Relaxed structures: amorphous SiO2/HfO2 with an oxide layer of 75% Sn and 25% B

Each slab has the added oxide between SiO2 below and HfO2 above. Learned potentials melted, quenched and relaxed it. DFT then relaxed only its middle, for up to 12 steps.

A slab (B2Hf24O111Si24Sn6), relaxed in r2SCAN:
167
Lattice="10.5 0 0 0 10.5 0 0 0 29" pbc="T T F"
O 1.71 0.561 5.097
O 2.025 3.406 5.225
O 8.828 3.955 5.536
O 2.77 6.049 5.487
O 9.518 6.581 5.477
O 4.935 7.755 5.6
O 2.35 8.626 5.605
O 10.242 9.147 5.571
Si 1.447 2 5.818
O 10.325 1.927 5.941
Si 1.227 9.735 5.94
O 7.623 1.511 6.046
Si 3.375 7.465 6.055
Si 2.111 4.739 6.201
O 7.717 8.217 6.152
Si 8.882 2.516 6.313
Si 9.522 5.212 6.319
Si 9.323 7.994 6.259
Si 6.15 8.318 6.571
O 0.576 4.932 6.699
O 5.924 9.937 6.664
Si 6.875 0.625 7.212
O 2.175 1.933 7.275
O 3.033 4.495 7.496
O 1.116 10.161 7.53
O 8.635 5.38 7.687
O 3.365 7.484 7.681
O 9.944 7.774 7.765
O 8.842 2.826 7.911
O 5.944 7.46 7.951
O 8.086 10.448 8.057
O 5.98 1.523 8.204
Si 1.67 0.915 8.428
Si 8.258 4.146 8.662
Si 4.543 7.228 8.77
O 6.67 3.954 8.886
Si 3.348 4.414 9.064
O 2.817 0.221 9.318
Si 5.753 2.702 9.271
O 4.218 3.082 9.25
Si 10.186 7.987 9.347
O 0.762 1.79 9.448
O 4.224 5.748 9.396
Si 8.242 10.237 9.669
O 9.629 9.441 9.826
O 1.232 7.827 9.852
O 2.078 4.072 10.034
O 8.985 4.205 10.085
O 4.63 8.195 10.064
O 6.908 9.456 10.161
O 9.332 6.935 10.257
O 8.332 1.041 10.623
Si 1.426 2.693 10.655
O 6.116 2.381 10.789
Si 3.006 0.234 10.932
Si 5.513 9.242 10.937
O 4.596 0.048 11.129
O 2.463 1.691 11.424
Si 1.708 7.955 11.431
Si 7.346 1.835 11.649
Si 9.375 3.921 11.621
O 2.222 9.488 11.634
O 0.279 3.133 11.689
O 2.804 6.823 11.831
Si 9.484 6.875 11.878
O 8.216 3.026 12.32
O 0.337 7.676 12.298
O 9.516 5.339 12.371
O 5.852 8.746 12.448
O 8.202 7.56 12.571
O 6.658 0.926 12.759
O 5.86 6.303 13.174
Si 6.745 7.653 13.23
Sn 3.877 6.38 13.419
B 5.944 0.795 13.919
O 4.616 0.796 14.089
O 3.705 4.681 14.329
O 3.328 8.008 14.334
O 7.049 8.014 14.828
O 6.845 0.634 15.008
O 0.584 4.879 15.231
O 2.259 2.33 15.52
O 9.273 2.581 15.798
O 6.915 4.334 15.915
Sn 3.763 1.083 15.954
Sn 4.691 4.431 16.03
B 0.368 6.001 15.966
O 5.231 2.504 16.113
Sn 0.614 3.143 16.194
O 5.253 6.358 16.158
Sn 3.054 8.283 16.209
Sn 6.652 9.511 16.224
Hf 7.419 2.327 16.304
Hf 7.227 6.285 16.332
O 9.524 6.272 16.424
O 1.499 6.74 16.385
O 4.711 9.654 16.393
O 2.279 10.119 16.505
O 7.421 0.421 17.39
O 7.263 8.082 17.453
O 3.51 4.408 17.663
O 0.582 2.07 17.945
O 3.587 1.508 18.044
O 0.482 4.557 17.954
O 3.487 7.504 17.963
O 7.449 2.694 18.26
O 7.45 5.766 18.331
O 0.085 9.948 18.259
Hf 1.772 0.45 18.388
Hf 9.473 5.818 18.546
Hf 2.206 5.863 18.477
O 0.504 7.11 18.72
Hf 7.385 0.651 19.386
Hf 3.792 3.038 19.479
Hf 7.139 7.938 19.549
O 5.798 9.511 19.468
Hf 0.348 3.096 19.676
O 5.295 4.303 19.708
Hf 10.493 8.739 19.732
O 2.177 9.469 19.729
O 2.124 4.208 19.802
Hf 3.934 8.39 19.77
O 8.505 9.496 19.772
Hf 7.129 3.741 19.868
O 9.194 4.349 19.89
O 1.956 1.693 20.137
O 8.988 7.075 20.133
O 9.006 1.699 20.176
O 5.822 1.799 20.154
O 2.55 6.837 20.191
O 5.491 7.033 20.198
O 0.322 2.936 21.799
O 3.829 2.932 21.805
O 7.329 2.939 21.81
O 0.328 8.182 21.795
O 3.837 8.181 21.8
O 7.344 8.188 21.804
O 0.33 0.408 21.989
O 3.836 0.405 21.992
O 7.334 0.409 21.999
O 0.332 5.654 21.997
O 3.834 5.653 22.001
O 7.333 5.66 22.007
Hf 2.082 1.521 22.278
Hf 5.584 1.524 22.29
Hf 9.082 1.528 22.284
Hf 2.083 6.767 22.282
Hf 5.584 6.772 22.289
Hf 9.086 6.775 22.286
Hf 0.329 4.184 23.388
Hf 3.829 4.183 23.392
Hf 7.331 4.189 23.397
Hf 0.334 9.436 23.379
Hf 3.835 9.435 23.383
Hf 7.339 9.437 23.389
O 2.083 8.139 23.748
O 2.085 0.081 23.803
O 5.584 0.081 23.813
O 9.087 0.087 23.811
O 2.074 2.887 23.753
O 5.577 2.89 23.766
O 9.082 2.894 23.762
O 2.081 5.33 23.816
O 5.578 5.333 23.821
O 9.083 5.338 23.817
O 5.589 8.14 23.759
O 9.093 8.143 23.761

A slab (B2Hf24O111Si24Sn6), relaxed in r2SCAN:
167
Lattice="10.5 0 0 0 10.5 0 0 0 29" pbc="T T F"
O 8.546 9.016 5.211
O 9.991 1.163 5.408
O 8.214 6.169 5.441
O 1.482 3.083 5.836
O 9.409 3.753 5.854
O 6.736 4.058 6.037
Si 7.879 7.685 5.974
Si 9.007 10.452 5.963
O 2.165 5.665 6.12
O 6.249 7.796 6.13
O 7.59 0.715 6.179
Si 10.462 2.546 6.197
Si 8.198 4.75 6.284
O 3.49 7.952 6.423
O 4.088 3.887 6.457
Si 2.477 4.132 6.604
O 5.176 10.099 6.646
Si 4.969 8.501 6.868
Si 2.273 7.023 7.018
Si 5.566 3.624 7.085
O 0.841 7.789 7.067
Si 6.334 0.602 7.198
O 9.816 9.944 7.288
O 5.664 2.043 7.398
O 8.616 7.689 7.412
O 10.492 2.224 7.78
Si 10.016 8.405 7.788
O 8.33 4.993 7.9
O 2.137 4.033 8.189
O 5.89 4.426 8.484
O 2.608 6.528 8.543
O 4.992 8.235 8.457
O 6.987 0.029 8.563
O 3.022 1.557 9.206
Si 7.31 4.896 9.164
Si 10.496 1.622 9.276
Si 3.612 7.722 9.315
O 10.081 8.406 9.421
O 2.881 9.189 9.45
O 0.899 0.291 9.517
Si 2.312 3.041 9.454
O 9.008 1.278 9.745
Si 7.622 0.466 9.948
Si 2.468 0.18 9.95
O 0.818 2.786 10.08
O 7.848 3.666 10.08
O 7.358 6.21 10.126
O 3.218 3.801 10.509
O 6.522 1.432 10.622
O 7.987 9.59 10.713
O 3.896 7.061 10.763
Si 9.461 8.922 10.828
Si 6.915 2.906 11.173
O 5.692 3.939 11.345
O 2.854 0.289 11.536
Si 7.811 6.493 11.672
O 9.169 7.55 11.723
O 10.385 9.845 11.732
Si 4.164 3.717 11.799
O 1.54 6.437 11.836
Si 3.136 6.481 12.112
O 8.708 5.279 12.32
O 10.204 1.646 12.468
O 4.17 2.267 12.51
O 6.606 7.136 12.508
B 0.199 0.386 12.598
O 7.62 2.626 12.568
O 3.709 5.03 12.616
O 5.137 10.081 12.614
Si 3.913 0.666 12.75
Sn 9.328 3.289 13.134
Sn 0.007 6.442 13.14
O 3.669 7.467 13.338
O 1.118 0.038 13.538
Sn 5.476 8.407 13.608
O 0.087 4.582 13.923
O 1.175 7.429 14.342
O 3.563 0.655 14.37
O 8.971 6.824 14.601
O 8.591 3.223 15.036
O 7.018 8.32 14.977
B 7.682 7.111 15.068
O 9.278 0.271 15.234
O 6.059 1.273 15.203
Sn 0.737 0.353 15.39
Hf 2.76 7.501 15.423
O 4.51 8.678 15.401
Si 4.49 1.302 15.589
O 3.358 5.567 15.61
O 3.921 2.834 15.682
O 7.176 6.018 15.735
Sn 9.104 5.014 15.804
Hf 7.913 1.395 16.011
O 1.55 9.261 16.239
O 0.962 2.011 16.343
Si 3.777 4.255 16.425
O 0.344 5.636 16.412
O 4.389 0.424 16.982
Hf 5.804 9.122 17.091
O 7.267 0.026 17.442
O 5.094 4.431 17.379
O 5.047 7.264 17.549
O 8.736 2.141 17.632
O 8.171 4.637 17.555
O 2.468 7.347 17.612
O 2.643 4.048 17.668
O 7.487 7.706 17.778
Hf 6.524 5.88 17.949
Sn 1.244 5.72 18.145
Hf 1.2 9.038 18.238
O 1.963 0.462 18.33
Hf 1.078 2.329 18.324
O 9.843 9.615 18.609
O 0.221 4.184 18.831
O 0.135 7.25 18.826
O 4.892 9.329 18.951
Hf 3.815 0.586 19.18
Hf 8.499 0.6 19.157
O 4.914 2.21 19.157
Hf 8.82 3.686 19.253
Hf 3.927 7.425 19.281
Hf 8.751 7.774 19.312
Hf 4.045 3.953 19.373
O 10.123 1.875 19.563
O 5.152 5.734 19.586
O 2.544 5.756 19.724
O 7.87 5.801 19.7
O 2.508 2.442 19.789
O 2.482 8.981 19.788
O 7.524 2.276 19.874
O 7.646 9.338 19.894
O 3.643 0.499 21.435
O 8.895 0.502 21.444
O 3.642 4.003 21.437
O 8.892 4.005 21.444
O 3.644 7.502 21.435
O 8.895 7.501 21.443
O 1.116 0.507 21.635
O 6.368 0.509 21.635
O 1.114 4.006 21.632
O 6.367 4.008 21.635
O 1.117 7.505 21.634
O 6.368 7.508 21.637
Hf 2.23 2.257 21.92
Hf 7.482 2.257 21.927
Hf 2.231 5.756 21.92
Hf 7.482 5.757 21.929
Hf 2.232 9.256 21.92
Hf 7.483 9.257 21.928
Hf 4.894 0.505 23.02
Hf 10.147 0.506 23.027
Hf 4.895 4.006 23.021
Hf 10.147 4.006 23.026
Hf 4.895 7.506 23.022
Hf 10.147 7.505 23.026
O 0.793 2.257 23.448
O 3.6 2.254 23.39
O 6.041 2.256 23.448
O 8.851 2.257 23.4
O 0.795 5.755 23.447
O 3.602 5.758 23.392
O 6.042 5.756 23.449
O 8.852 5.758 23.402
O 0.794 9.257 23.447
O 3.602 9.254 23.393
O 6.041 9.258 23.448
O 8.853 9.253 23.401

A slab (B2Hf24O111Si24Sn6), relaxed in r2SCAN:
167
Lattice="10.5 0 0 0 10.5 0 0 0 29" pbc="T T F"
O 1.194 2.421 5.052
O 9.444 0.815 5.411
O 1.853 4.984 5.434
O 3.773 2.955 5.477
O 1.628 7.661 5.529
O 5.391 8.342 5.685
O 7.312 9.922 5.71
O 5.031 0.62 5.825
Si 2.246 3.444 5.769
O 3.962 6.274 5.755
O 1.341 10.381 5.83
Si 0.433 1.247 5.873
O 9.752 8.802 6
Si 2.404 6.354 6.124
O 6.418 5.698 6.256
Si 0.856 8.887 6.268
Si 5.823 9.786 6.299
Si 8.786 10.09 6.263
Si 4.861 2.137 6.384
O 6.269 3.005 6.396
Si 5.295 6.881 6.399
Si 6.443 4.4 7.248
O 0.125 1.775 7.377
O 2.088 3.343 7.368
O 2.34 6.485 7.753
O 4.353 1.982 7.935
O 1.108 8.76 7.865
O 5.719 9.681 7.928
O 8.699 10.322 7.878
O 5.27 7.155 8.001
O 5.158 4.375 8.244
O 7.704 4.504 8.28
Si 0.986 2.712 8.357
Si 1.553 7.498 8.767
Si 5.941 8.342 8.857
O 0.121 3.906 9.004
Si 4.494 3.15 9.074
O 7.513 8.401 9.244
Si 8.22 9.889 9.352
O 1.567 1.678 9.47
O 0.446 6.586 9.483
O 3.235 3.855 9.827
O 7.195 0.502 9.915
Si 7.756 4.531 9.931
O 2.506 8.101 9.907
Si 0.085 5.119 10.052
O 5.364 2.452 10.242
O 5.088 8.56 10.197
O 9.437 9.776 10.4
O 7.841 3.008 10.473
O 9.06 5.291 10.491
O 3.39 0.034 10.609
O 6.555 5.389 10.649
Si 3.617 8.926 10.737
Si 6.766 1.82 10.751
Si 2.142 1.049 10.854
O 1.036 4.568 11.232
Si 2.547 3.899 11.307
O 1.079 0.108 11.603
O 2.502 2.338 11.776
Si 10.199 9.828 11.815
Si 6.35 5.692 12.238
O 6.691 1.43 12.306
O 3.196 4.982 12.295
O 3.511 8.412 12.276
O 5.351 6.943 12.496
O 10.427 8.364 12.45
O 9.41 0.362 12.885
B 4.148 7.396 12.94
O 7.72 8.751 13.043
O 5.915 4.421 13.101
O 7.768 5.963 13.093
Sn 7.178 0.025 13.531
Sn 9.068 7.415 13.569
Sn 2 5.588 13.785
O 10.478 5.788 13.842
O 3.495 6.907 14.085
O 0.232 2.197 14.336
Si 9.975 0.807 14.395
O 2.04 3.727 14.414
O 5.491 10.074 14.359
Hf 6.678 4.902 14.906
O 0.415 10.166 14.946
B 0.88 3.244 14.973
O 8.414 0.883 15.069
O 6.251 2.868 15.36
O 9.735 7.657 15.483
O 7.257 6.817 15.559
O 4.939 5.166 15.817
O 3.757 1.393 15.87
O 1.576 6.545 15.946
Sn 10.067 5.618 16.009
O 0.328 3.809 16.058
O 8.282 4.501 16.146
Sn 0.976 8.638 16.05
Hf 4.599 10.118 16.053
O 2.957 8.776 16.167
Hf 4.422 3.095 16.55
Hf 3.646 6.631 16.586
O 5.246 8.005 16.621
Sn 7.37 1.841 16.664
Si 6.748 7.438 16.966
O 6.131 0.395 17.116
O 2.989 4.5 17.114
O 7.53 8.634 17.701
O 0.536 9.2 17.818
O 6.163 3.222 17.859
O 9.619 5.895 17.938
O 8.622 2.513 18.026
O 6.617 6.153 18.059
Hf 7.961 4.486 18.357
O 3.844 2.297 18.456
O 0.871 2.67 18.523
O 3.816 6.681 18.519
Hf 2.434 3.809 18.867
O 9.047 0.281 19.465
Hf 7.506 9.388 19.534
Hf 9.969 2.201 19.706
Hf 5.376 2.63 19.73
Hf 5.244 6.092 19.745
Hf 0.187 9.515 19.707
O 9.213 4.265 19.868
Hf 10.31 6.257 19.85
O 9.083 8.116 19.904
O 4.095 4.334 19.971
O 6.417 0.897 20.143
O 6.581 4.402 20.094
O 1.277 4.845 20.138
O 1.14 7.742 20.21
O 6.306 7.848 20.217
O 0.972 0.807 20.278
O 5.156 2.618 21.867
O 10.407 2.619 21.865
O 5.155 6.12 21.865
O 10.405 6.121 21.864
O 5.155 9.618 21.864
O 10.406 9.621 21.863
O 2.434 2.612 22.061
O 7.684 2.613 22.062
O 2.434 6.11 22.061
O 7.684 6.111 22.063
O 2.434 9.612 22.061
O 7.684 9.612 22.06
Hf 1.321 0.862 22.35
Hf 6.571 0.861 22.349
Hf 1.321 4.362 22.349
Hf 1.322 7.862 22.347
Hf 6.571 7.862 22.349
Hf 6.571 4.363 22.35
Hf 9.157 6.112 23.449
Hf 3.907 9.61 23.449
Hf 9.157 9.612 23.45
Hf 3.907 2.611 23.451
Hf 9.158 2.612 23.451
Hf 3.906 6.111 23.45
O 5.202 0.863 23.821
O 10.453 0.867 23.823
O 5.202 4.366 23.822
O 10.453 4.367 23.819
O 5.202 7.866 23.822
O 10.453 7.867 23.82
O 2.762 0.861 23.875
O 8.012 0.862 23.874
O 2.761 4.361 23.875
O 8.012 4.362 23.878
O 2.761 7.86 23.873
O 8.012 7.862 23.875

A slab (B2Hf24O111Si24Sn6), relaxed in r2SCAN:
167
Lattice="10.5 0 0 0 10.5 0 0 0 29" pbc="T T F"
O 4.05 3.231 5.123
O 6.595 4.036 5.195
O 1.349 4.02 5.375
O 7.47 6.649 5.386
O 6.12 1.372 5.532
O 5.039 7.69 5.541
O 3.249 5.728 5.605
Si 5.555 2.891 5.707
O 6.96 9.418 5.742
O 9.084 4.483 5.794
Si 2.902 4.169 5.855
Si 7.578 5.099 5.96
Si 6.583 7.89 6.022
O 8.576 0.774 6.214
Si 0.034 3.964 6.36
Si 3.808 7.034 6.37
Si 7.029 0.372 6.468
O 2.605 8.134 6.479
O 0.008 2.388 6.747
O 0.534 10.145 6.711
Si 9.966 0.881 7.024
O 5.448 2.96 7.314
O 2.979 3.756 7.447
Si 1.488 8.949 7.365
O 6.995 5.216 7.495
O 0.316 5.029 7.551
O 6.71 7.757 7.646
O 4.504 6.445 7.744
O 0.514 7.755 7.921
O 6.599 0.377 8.093
Si 6.077 6.374 8.213
Si 4.164 3.02 8.271
O 2.411 9.719 8.451
O 9.461 0.794 8.554
Si 0.559 6.25 8.562
O 3.743 1.508 8.679
O 1.999 5.976 9.289
Si 3.365 0.099 9.412
O 4.789 3.884 9.493
Si 6.199 0.353 9.648
O 9.819 5.941 9.601
O 4.828 9.991 9.692
O 7.701 4.071 9.763
O 6.056 6.37 9.833
Si 10.109 1.062 10.027
O 0.739 2.231 10.122
O 6.179 1.896 10.207
Si 6.212 3.501 10.238
O 0.144 10.089 10.428
Si 8.856 5.012 10.528
O 1.615 7.995 10.671
Si 2.175 6.496 10.83
O 7.111 10.165 10.787
O 2.636 0.012 10.873
O 8.999 1.407 11.14
Si 1.408 9.491 11.192
Si 6.449 5.934 11.353
O 8.049 6.114 11.434
O 3.643 6.636 11.51
Sn 0.943 3.576 11.612
O 9.561 4.034 11.578
O 6.038 4.365 11.624
O 1.348 5.504 11.77
Si 7.936 0.48 11.943
O 2.715 2.972 12.333
O 5.888 6.778 12.613
O 1.134 9.267 12.752
O 8.664 9.815 12.781
O 7.208 1.502 12.981
Si 4.305 6.943 12.951
O 4.182 8.509 13.395
B 2.39 3.123 13.642
O 1.027 3.467 13.85
Sn 8.248 8.249 13.862
O 3.77 5.976 14.154
Si 1.01 9.395 14.327
Hf 7.682 2.529 14.62
O 1.338 0.426 14.683
O 3.177 2.868 14.732
O 8.806 4.148 14.876
Si 3.766 8.925 14.897
O 10.037 8.933 14.861
O 2.184 8.49 15.043
O 9.191 1.533 15.284
O 4.059 10.432 15.323
O 7.441 9.486 15.44
Hf 0.069 3.914 15.66
Hf 2.671 1.294 15.784
O 4.543 7.977 15.976
O 6.396 2.257 16.062
O 1.405 5.414 16.115
Sn 3.355 6.106 16.083
Sn 9.174 10.271 16.252
O 0.949 2.297 16.599
O 6.789 6.79 16.643
Hf 6.355 8.632 17.006
O 0.48 9.827 17.076
O 4.511 5.011 17.335
O 9.444 6.637 17.644
O 10.03 4.433 17.671
O 8.448 8.644 17.704
O 8.332 0.889 17.809
O 2.896 1.062 17.837
O 2.703 7.071 17.774
Sn 6.595 2.058 18.014
O 7.333 4.001 18.145
Hf 6.254 5.733 18.201
O 5.65 0.201 18.326
Hf 0.98 5.955 18.275
O 2.009 4.11 18.423
B 0.548 9.563 18.398
Sn 1.292 2.189 18.555
O 5.547 7.838 18.679
O 0.473 8.334 19.002
O 4.991 2.63 19.147
O 0.486 0.217 19.216
Hf 8.955 4.226 19.44
Hf 4.036 0.674 19.462
Hf 3.701 4.179 19.521
Hf 3.769 7.482 19.534
Hf 9.049 7.614 19.475
O 10.187 2.577 19.623
Hf 9.039 0.737 19.674
O 4.952 5.702 19.81
O 7.692 6.001 19.848
O 10.238 5.816 19.878
O 3.156 9.399 19.887
O 7.72 2.289 20.011
O 2.429 5.965 20.046
O 2.642 2.271 20.1
O 8.163 9.438 20.09
O 3.757 0.648 21.697
O 9.006 0.649 21.69
O 3.755 4.144 21.698
O 9.004 4.146 21.692
O 3.752 7.642 21.691
O 9.002 7.644 21.686
O 1.227 0.647 21.891
O 6.474 0.643 21.888
O 1.225 4.145 21.892
O 6.474 4.143 21.89
O 1.221 7.645 21.881
O 6.472 7.644 21.88
Hf 2.341 2.397 22.182
Hf 7.59 2.394 22.175
Hf 2.338 5.897 22.175
Hf 7.588 5.894 22.169
Hf 2.338 9.394 22.173
Hf 7.588 9.394 22.167
Hf 5.003 0.641 23.282
Hf 10.252 0.644 23.278
Hf 5.002 4.143 23.283
Hf 10.25 4.145 23.28
Hf 5.002 7.642 23.275
Hf 10.249 7.644 23.273
O 8.951 5.9 23.648
O 3.704 9.393 23.648
O 8.954 9.395 23.643
O 0.895 2.395 23.705
O 3.704 2.397 23.661
O 6.147 2.391 23.701
O 8.953 2.397 23.652
O 0.894 5.897 23.699
O 3.703 5.897 23.653
O 6.146 5.895 23.697
O 0.896 9.392 23.697
O 6.148 9.39 23.697

A slab (B2Hf24O111Si24Sn6), relaxed in r2SCAN:
167
Lattice="10.5 0 0 0 10.5 0 0 0 29" pbc="T T F"
O 5.556 5.339 5.197
O 2.915 6.08 5.224
O 3.831 10.454 5.236
O 4.749 7.971 5.317
O 6.627 9.704 5.34
O 1.243 9.675 5.471
O 7.293 3.114 5.749
Si 4.431 6.442 5.702
O 9.223 9.119 5.739
Si 5.069 9.499 5.776
O 1.045 4.351 5.858
O 0.517 7.113 5.856
Si 2.395 0.167 6.034
O 1.891 1.73 6.089
Si 1.555 5.878 6.113
O 9.864 2.401 6.16
Si 6.113 4.17 6.195
Si 0.204 8.68 6.247
Si 7.862 9.688 6.417
Si 0.844 2.901 6.594
Si 8.362 2.306 6.726
O 4.822 3.277 6.668
O 8.015 0.734 6.905
O 4.457 6.346 7.316
O 5.171 9.845 7.375
O 6.718 4.893 7.534
O 2.683 10.059 7.521
O 7.599 8.615 7.632
O 1.917 5.953 7.694
O 0.293 8.938 7.854
Si 4.509 2.993 8.247
O 8.348 3.036 8.197
O 0.941 3.118 8.207
O 3.85 1.557 8.446
Si 3.371 5.82 8.379
Si 4.021 10.445 8.357
Si 7.117 3.914 8.778
O 3.652 4.265 8.797
O 5.878 2.942 9.122
Si 7.401 8.332 9.214
O 6.055 7.411 9.325
Si 10.126 8.989 9.33
O 8.946 7.868 9.591
O 4.116 9.459 9.621
O 9.353 10.424 9.597
Si 0.985 2.449 9.697
O 3.539 6.8 9.676
O 1.601 0.923 9.815
O 7.627 4.806 10.015
Si 4.642 7.936 10.011
O 9.962 2.384 10.274
O 0.894 8.912 10.361
O 7.002 9.436 10.366
O 1.899 3.331 10.678
Si 9.394 0.979 10.864
Si 1.365 10.33 11.027
O 4.988 8.197 11.576
O 8.082 1.22 11.746
O 0.057 0.383 11.818
Si 6.198 9.264 11.789
Sn 7.918 5.093 11.897
O 2.593 10.214 12.07
O 5.714 0.258 12.212
Si 2.358 3.768 12.159
O 3.957 3.931 12.185
O 6.297 2.931 12.413
O 1.687 5.203 12.425
O 9.01 6.843 12.409
Si 6.782 1.408 12.695
O 6.157 5.441 12.651
O 9.35 4.223 12.821
O 7.144 8.661 12.938
Si 5.313 4.092 13.037
O 1.91 2.62 13.281
Hf 0.139 5.693 13.447
Si 8.473 7.987 13.53
Sn 2.56 0.594 13.818
O 9.522 9.078 13.984
O 0.62 0.61 14.347
O 6.973 1.26 14.273
O 5.057 3.987 14.627
O 0.663 7.129 14.681
O 8.294 6.97 14.802
Sn 0.428 2.492 14.921
O 3.955 1.34 14.97
O 0.621 4.511 15
O 5.989 6.891 15.289
O 9.094 2.687 15.443
B 7.218 6.324 15.351
Hf 0.443 9.066 15.427
O 2.367 9.747 15.425
O 3.043 6.118 15.743
Sn 5.823 1.152 15.846
O 7.393 5.093 15.91
Sn 4.817 5.463 15.967
O 4.886 9.852 16.414
O 1.584 2.015 16.528
Hf 1.262 5.878 16.483
O 7.177 10.081 16.5
B 6.048 9.317 16.913
Hf 2.989 0.519 17.008
Hf 8.35 3.697 16.982
O 10.265 10.082 17.012
O 0.798 7.748 17.142
O 7.061 2.066 17.297
O 4.633 1.631 17.507
O 9.864 5.063 17.51
Hf 8.585 0.411 17.821
O 1.931 4.596 17.818
O 5.27 5.062 17.775
O 6.137 8.358 17.826
O 9.629 2.176 18.008
Sn 0.934 3.017 18.36
O 2.349 9.771 18.488
Hf 0.332 8.793 18.835
O 8.849 9.055 18.78
O 2.453 1.863 18.929
O 7.821 4.221 18.949
Hf 5.771 1.71 19.232
O 7.18 0.26 19.314
Hf 6.146 5.328 19.492
Hf 9.462 5.415 19.459
O 7.845 6.676 19.545
Hf 6.998 8.493 19.598
O 0.036 7.099 19.908
O 0.414 0.002 20.023
O 4.584 0.287 20.008
O 5.347 3.498 20.044
O 0.024 3.758 20.009
O 5.422 7.136 20.081
Hf 2.437 0.434 20.177
O 1.36 1.812 21.676
O 6.61 1.812 21.674
O 1.361 5.312 21.678
O 6.611 5.314 21.676
O 1.364 8.807 21.681
O 6.612 8.81 21.677
O 4.083 1.82 21.87
O 9.332 1.811 21.868
O 4.082 5.323 21.872
O 9.334 5.315 21.872
O 4.083 8.818 21.871
O 9.335 8.812 21.871
Hf 5.198 0.068 22.157
Hf 10.449 0.063 22.159
Hf 5.198 3.571 22.158
Hf 10.448 3.563 22.159
Hf 5.201 7.069 22.16
Hf 10.452 7.064 22.163
Hf 2.613 1.818 23.26
Hf 7.861 1.811 23.259
Hf 2.613 5.319 23.264
Hf 7.863 5.313 23.261
Hf 2.615 8.816 23.265
Hf 7.864 8.812 23.261
O 1.317 0.068 23.633
O 6.566 0.066 23.633
O 1.317 3.569 23.634
O 6.567 3.567 23.632
O 1.321 7.063 23.639
O 6.571 7.064 23.634
O 3.759 0.07 23.683
O 9.008 0.062 23.683
O 3.759 3.57 23.684
O 9.008 3.561 23.682
O 3.765 7.071 23.691
O 9.013 7.064 23.689
